Relaxed structures: Fm-3m Au(100) on Cc Ga2Se3(010)

15 cells of Au(100) on 3 of Ga2Se3(010), with [01-3] along [001]; the film is strained by +2.5% and −2.7% in the plane and +0.3% along its normal. The learned potential PET-MAD placed the film on the substrate, for up to three pairs of terminations. DFT then relaxed up to 6 Å on each side of the interface, with the rest of the substrate held and the rest of the film rigid, and the same atoms of each slab alone.

The interface (Au90Ga48Se72), relaxed in r2SCAN+rVV10:
210
Lattice="6.6577 0 0 0.2319 18.9813 0 0 0 48" pbc="T T F"
Se 2.2 5.337 6.936
Se 6.716 11.664 6.936
Se 4.574 17.991 6.936
Se 0.116 2.292 7.089
Se 4.632 8.619 7.089
Se 2.49 14.946 7.089
Ga 6.29 0.074 7.544
Ga 4.148 6.401 7.544
Ga 2.007 12.728 7.544
Se 3.291 2.235 8.921
Se 1.149 8.562 8.921
Se 5.665 14.889 8.921
Ga 5.602 2.98 9.025
Ga 1.281 6.078 9.005
Ga 3.46 9.307 9.025
Ga 5.796 12.405 9.005
Ga 1.319 15.634 9.025
Ga 3.654 18.732 9.005
Se 5.573 5.409 9.21
Se 3.431 11.736 9.21
Se 1.289 18.063 9.21
Ga 2.27 3.164 10.948
Ga 0.128 9.491 10.948
Ga 4.644 15.818 10.948
Se 0.042 2.112 11.038
Se 2.345 5.493 11.02
Se 4.558 8.439 11.038
Se 0.203 11.82 11.02
Se 2.416 14.766 11.038
Se 4.719 18.147 11.02
Se 3.365 2.11 12.882
Ga 5.58 3.165 12.946
Se 5.708 5.497 12.902
Se 1.223 8.437 12.882
Ga 3.438 9.492 12.946
Se 3.566 11.824 12.902
Se 5.739 14.764 12.882
Ga 1.296 15.82 12.946
Se 1.424 18.151 12.902
Se 2.21 5.426 14.764
Ga 4.553 6.135 14.839
Se 6.726 11.754 14.764
Ga 2.412 12.462 14.839
Se 4.584 18.081 14.764
Ga 0.27 18.789 14.839
Ga 2.296 2.971 14.911
Ga 0.154 9.298 14.911
Ga 4.669 15.625 14.911
Se 6.61 2.263 14.986
Se 4.468 8.59 14.986
Se 2.326 14.917 14.986
Ga 3.322 0.002 16.804
Se 3.45 2.333 16.848
Ga 1.18 6.329 16.804
Se 1.308 8.66 16.848
Ga 5.696 12.656 16.804
Se 5.824 14.987 16.848
Se 5.623 5.274 16.868
Se 3.481 11.601 16.868
Se 1.339 17.928 16.868
Se 0.121 2.333 18.734
Se 2.294 5.274 18.714
Se 4.637 8.66 18.734
Se 0.152 11.601 18.714
Se 2.495 14.987 18.734
Se 4.668 17.928 18.714
Ga 6.651 0.002 18.779
Ga 4.509 6.329 18.779
Ga 2.367 12.656 18.779
Se 3.281 2.263 20.596
Se 1.139 8.59 20.596
Se 5.655 14.917 20.596
Ga 5.624 2.971 20.672
Ga 1.224 6.135 20.743
Ga 3.482 9.298 20.672
Ga 5.74 12.462 20.743
Ga 1.34 15.625 20.672
Ga 3.598 18.789 20.743
Se 5.539 5.426 20.819
Se 3.397 11.754 20.819
Se 1.255 18.081 20.819
Ga 2.251 3.165 22.636
Ga 6.767 9.492 22.636
Ga 4.625 15.82 22.636
Se 0.036 2.11 22.7
Se 2.379 5.497 22.68
Se 4.552 8.437 22.7
Se 0.237 11.824 22.68
Se 2.41 14.764 22.7
Se 4.753 18.151 22.68
Se 3.342 2.092 24.531
Se 5.821 5.49 24.522
Se 1.282 8.453 24.537
Se 3.612 11.823 24.523
Se 1.328 18.155 24.523
Ga 5.551 3.186 24.572
Ga 3.504 9.498 24.644
Se 5.682 14.8 24.6
Ga 1.259 15.824 24.619
Ga 2.176 3.068 26.434
Se 2.377 5.481 26.371
Ga 4.756 6.072 26.526
Se 0.152 11.767 26.488
Ga 2.491 12.465 26.486
Se 4.45 18.183 26.5
Ga 6.83 18.819 26.459
Se 6.514 2.299 26.625
Ga 0.233 9.335 26.556
Ga 4.547 15.743 26.576
Se 4.607 8.536 26.67
Se 2.258 14.922 26.684
Se 1.656 8.526 28.297
Se 3.619 11.436 28.345
Se 3.132 2.381 28.518
Se 5.914 5.266 28.543
Se 5.699 14.937 28.498
Se 1.127 17.993 28.49
Ga 1.603 6.091 28.635
Ga 3.402 18.916 28.621
Ga 5.811 12.42 28.657
Au 1.498 2.875 30.589
Au 0.264 0.283 30.65
Au 5.44 3.875 30.741
Au 2.843 5.4 30.651
Au 1.426 9.22 30.731
Au 5.539 10.392 30.736
Au 2.892 11.745 30.741
Au 4.259 14.271 30.73
Au 4.316 1.296 30.807
Au 6.581 6.71 30.77
Au 4.075 7.96 30.773
Au 0.32 12.836 30.795
Au 1.713 15.359 30.817
Au 5.88 16.666 30.786
Au 3.308 17.741 30.818
Au 6.273 2.108 32.724
Au 3.488 3.389 32.73
Au 0.837 4.677 32.713
Au 2.212 0.879 32.751
Au 4.768 5.906 32.786
Au 2.109 7.221 32.766
Au 6.151 8.486 32.829
Au 3.524 9.771 32.796
Au 4.935 12.284 32.818
Au 2.329 13.486 32.836
Au 6.355 14.77 32.834
Au 1.14 17.341 32.794
Au 0.938 10.96 32.857
Au 3.734 16.004 32.908
Au 5.171 18.529 32.875
Au 4.194 1.509 34.82
Au 1.536 2.784 34.829
Au 5.528 4 34.825
Au 2.856 5.294 34.831
Au 0.189 6.523 34.824
Au 4.202 7.817 34.848
Au 0.204 0.262 34.857
Au 1.575 9.057 34.881
Au 5.581 10.351 34.861
Au 2.958 11.603 34.89
Au 0.322 12.874 34.862
Au 4.343 14.134 34.898
Au 1.692 15.41 34.883
Au 5.739 16.677 34.888
Au 3.065 17.965 34.859
Au 2.168 0.857 36.904
Au 6.178 2.123 36.904
Au 3.531 3.388 36.904
Au 0.883 4.654 36.904
Au 4.893 5.919 36.904
Au 2.246 7.184 36.904
Au 6.256 8.45 36.904
Au 3.608 9.715 36.904
Au 0.961 10.981 36.904
Au 4.971 12.246 36.904
Au 2.323 13.511 36.904
Au 6.333 14.777 36.904
Au 3.685 16.042 36.904
Au 1.038 17.308 36.904
Au 5.048 18.573 36.904
Au 0.157 0.218 38.979
Au 4.167 1.483 38.979
Au 1.519 2.749 38.979
Au 5.529 4.014 38.979
Au 2.882 5.279 38.979
Au 0.234 6.545 38.979
Au 4.244 7.81 38.979
Au 1.597 9.076 38.979
Au 5.607 10.341 38.979
Au 2.959 11.607 38.979
Au 0.311 12.872 38.979
Au 4.322 14.137 38.979
Au 1.674 15.403 38.979
Au 5.684 16.668 38.979
Au 3.036 17.934 38.979
Au 2.164 0.851 41.027
Au 6.174 2.116 41.027
Au 3.526 3.381 41.027
Au 0.878 4.647 41.027
Au 4.889 5.912 41.027
Au 2.241 7.178 41.027
Au 6.251 8.443 41.027
Au 3.603 9.709 41.027
Au 0.956 10.974 41.027
Au 4.966 12.239 41.027
Au 2.318 13.505 41.027
Au 6.328 14.77 41.027
Au 3.681 16.036 41.027
Au 1.033 17.301 41.027
Au 5.043 18.567 41.027

The strained slab of Fm-3m Au(100) alone (Au90), relaxed in r2SCAN+rVV10:
90
Lattice="6.6577 0 0 0.2319 18.9813 0 0 0 24" pbc="T T F"
Au 0.168 0.23 6.899
Au 4.178 1.496 6.899
Au 1.531 2.761 6.899
Au 5.541 4.026 6.899
Au 2.893 5.292 6.899
Au 0.245 6.557 6.899
Au 4.255 7.823 6.899
Au 1.608 9.088 6.899
Au 5.618 10.354 6.899
Au 2.97 11.619 6.899
Au 0.323 12.884 6.899
Au 4.333 14.15 6.899
Au 1.685 15.415 6.899
Au 5.695 16.681 6.899
Au 3.048 17.946 6.899
Au 2.172 0.863 8.926
Au 6.183 2.128 8.926
Au 3.535 3.394 8.926
Au 0.887 4.659 8.926
Au 4.897 5.925 8.926
Au 2.25 7.19 8.926
Au 6.26 8.455 8.926
Au 3.612 9.721 8.926
Au 0.965 10.986 8.926
Au 4.975 12.252 8.926
Au 2.327 13.517 8.926
Au 6.337 14.783 8.926
Au 3.689 16.048 8.926
Au 1.042 17.313 8.926
Au 5.052 18.579 8.926
Au 0.168 0.231 10.977
Au 4.178 1.497 10.977
Au 1.531 2.762 10.977
Au 5.541 4.027 10.977
Au 2.893 5.293 10.977
Au 0.245 6.558 10.977
Au 4.255 7.824 10.977
Au 1.608 9.089 10.977
Au 5.618 10.354 10.977
Au 2.97 11.62 10.977
Au 0.323 12.885 10.977
Au 4.333 14.151 10.977
Au 1.685 15.416 10.977
Au 5.695 16.682 10.977
Au 3.048 17.947 10.977
Au 2.175 0.865 13.032
Au 6.185 2.13 13.032
Au 3.537 3.396 13.032
Au 0.89 4.661 13.032
Au 4.9 5.926 13.032
Au 2.252 7.192 13.032
Au 6.262 8.457 13.032
Au 3.615 9.723 13.032
Au 0.967 10.988 13.032
Au 4.977 12.254 13.032
Au 2.329 13.519 13.032
Au 6.34 14.784 13.032
Au 3.692 16.05 13.032
Au 1.044 17.315 13.032
Au 5.054 18.581 13.032
Au 0.163 0.225 15.107
Au 4.173 1.491 15.107
Au 1.526 2.756 15.107
Au 5.536 4.022 15.107
Au 2.888 5.287 15.107
Au 0.241 6.552 15.107
Au 4.251 7.818 15.107
Au 1.603 9.083 15.107
Au 5.613 10.349 15.107
Au 2.966 11.614 15.107
Au 0.318 12.88 15.107
Au 4.328 14.145 15.107
Au 1.68 15.41 15.107
Au 5.69 16.676 15.107
Au 3.043 17.941 15.107
Au 2.17 0.858 17.155
Au 6.18 2.123 17.155
Au 3.533 3.389 17.155
Au 0.885 4.654 17.155
Au 4.895 5.92 17.155
Au 2.247 7.185 17.155
Au 6.257 8.451 17.155
Au 3.61 9.716 17.155
Au 0.962 10.982 17.155
Au 4.972 12.247 17.155
Au 2.325 13.512 17.155
Au 6.335 14.778 17.155
Au 3.687 16.043 17.155
Au 1.04 17.309 17.155
Au 5.05 18.574 17.155
